Relaxed surfaces of IrNiSe3As (Pc)

Miller indices refer to the conventional cell with roughly a = 6.0 Å, b = 6.0 Å, c = 6.0 Å, beta = 90.3°. A slab's termination, or an adsorbate's site, needn't be the most stable one. Unless it was free, the lattice is the bulk crystal's, which may come from another functional.

A (010) slab (8 As, 8 Ir, 8 Ni and 24 Se atoms), relaxed in r2SCAN:
48
Lattice="6.0104 0 0 -0.0133 11.9309 0 0 0 24.752" pbc="T T F"
Se 2.304 0.832 7.175
Se 0.863 3.824 7.186
Se 2.297 6.798 7.175
Se 0.856 9.79 7.186
Ir 0.041 0.009 8.006
Ni 2.935 3.025 8.02
Ir 0.035 5.974 8.006
Ni 2.928 8.991 8.02
Se 5.255 2.318 8.394
Se 5.249 8.284 8.394
As 3.695 5.275 8.532
As 3.689 11.24 8.532
Se 2.296 2.222 10.188
As 0.689 5.194 10.167
Se 2.289 8.188 10.188
As 0.683 11.16 10.167
Ni 5.953 2.955 10.836
Ir 2.934 5.891 10.84
Ni 5.947 8.921 10.836
Ir 2.927 11.857 10.84
Se 5.277 0.642 11.55
Se 5.27 6.608 11.55
Se 3.647 3.638 11.597
Se 3.64 9.603 11.597
Se 2.272 0.642 13.202
Se 0.642 3.638 13.155
Se 2.265 6.608 13.202
Se 0.635 9.603 13.155
Ni 2.948 2.955 13.916
Ir 5.939 5.891 13.912
Ni 2.942 8.921 13.916
Ir 5.932 11.857 13.912
Se 5.301 2.222 14.564
As 3.695 5.194 14.585
Se 5.295 8.188 14.564
As 3.688 11.16 14.585
As 0.69 5.275 16.22
As 0.683 11.24 16.22
Se 2.25 2.318 16.358
Se 2.243 8.284 16.358
Ir 3.047 0.009 16.746
Ni 5.94 3.025 16.732
Ir 3.04 5.974 16.746
Ni 5.933 8.991 16.732
Se 5.309 0.832 17.577
Se 3.868 3.824 17.566
Se 5.302 6.798 17.577
Se 3.861 9.79 17.566

A (001) slab (8 As, 8 Ir, 8 Ni and 24 Se atoms), relaxed in r2SCAN with the first 24 atoms held:
48
Lattice="6.0288 0 0 0 11.9309 0 0 0 24.7519" pbc="T T F"
Se 5.237 3.704 10.165
Se 2.202 5.283 10.171
Se 5.237 9.67 10.165
Se 2.202 11.249 10.171
Ir 4.564 0.01 10.842
Ir 4.564 5.976 10.842
Ni 1.506 2.952 10.862
Ni 1.506 8.917 10.862
Se 3.838 2.275 11.536
Se 3.838 8.24 11.536
As 0.782 0.712 11.581
As 0.782 6.677 11.581
Se 0.792 3.708 13.17
Se 3.827 5.287 13.176
Se 0.792 9.673 13.17
Se 3.827 11.252 13.176
Ir 1.464 0.014 13.848
Ir 1.464 5.979 13.848
Ni 4.523 2.955 13.867
Ni 4.523 8.921 13.867
Se 2.191 2.278 14.541
Se 2.191 8.243 14.541
As 5.246 0.715 14.587
As 5.246 6.68 14.587
Se 0.606 3.692 7.156
Se 3.744 5.127 7.165
Se 0.606 9.658 7.156
Se 3.744 11.092 7.165
Ni 4.485 2.967 7.998
Ir 1.463 5.846 7.957
Ni 4.485 8.932 7.998
Ir 1.463 11.811 7.957
Se 2.227 2.202 8.349
Se 2.227 8.167 8.349
As 5.197 0.673 8.489
As 5.197 6.638 8.489
Se 2.131 5.294 16.299
Se 2.131 11.259 16.299
Se 5.215 3.727 16.353
Se 5.215 9.693 16.353
Ni 1.452 2.935 16.712
Ni 1.452 8.901 16.712
Ir 4.53 0.104 16.764
Ir 4.53 6.07 16.764
As 0.641 0.848 17.59
Se 3.615 2.252 17.56
As 0.641 6.814 17.59
Se 3.615 8.217 17.56

A (100) slab (4 As, 4 Ir, 4 Ni and 12 Se atoms), relaxed in r2SCAN with the first 12 atoms held:
24
Lattice="6.0104 0 0 0 6.0288 0 0 0 24.6719" pbc="T T F"
Se 3.68 2.191 10.115
Se 0.674 3.838 10.115
Ni 0.002 1.506 10.793
Ni 3.007 4.523 10.793
Se 2.311 0.792 11.546
Se 5.316 5.237 11.546
Se 5.323 2.202 13.125
Se 2.318 3.827 13.125
Ir 2.99 1.464 13.817
Ir 5.995 4.564 13.817
As 0.725 0.782 14.518
As 3.73 5.246 14.518
Se 5.178 2.241 7.184
Se 2.172 3.787 7.184
Ir 2.927 1.524 7.992
Ir 5.932 4.505 7.992
As 0.652 0.783 8.474
As 3.657 5.245 8.474
Se 3.61 2.176 16.181
Se 0.604 3.853 16.181
Ni 5.98 1.403 16.649
Ni 2.975 4.626 16.649
Se 2.161 0.803 17.555
Se 5.166 5.225 17.554
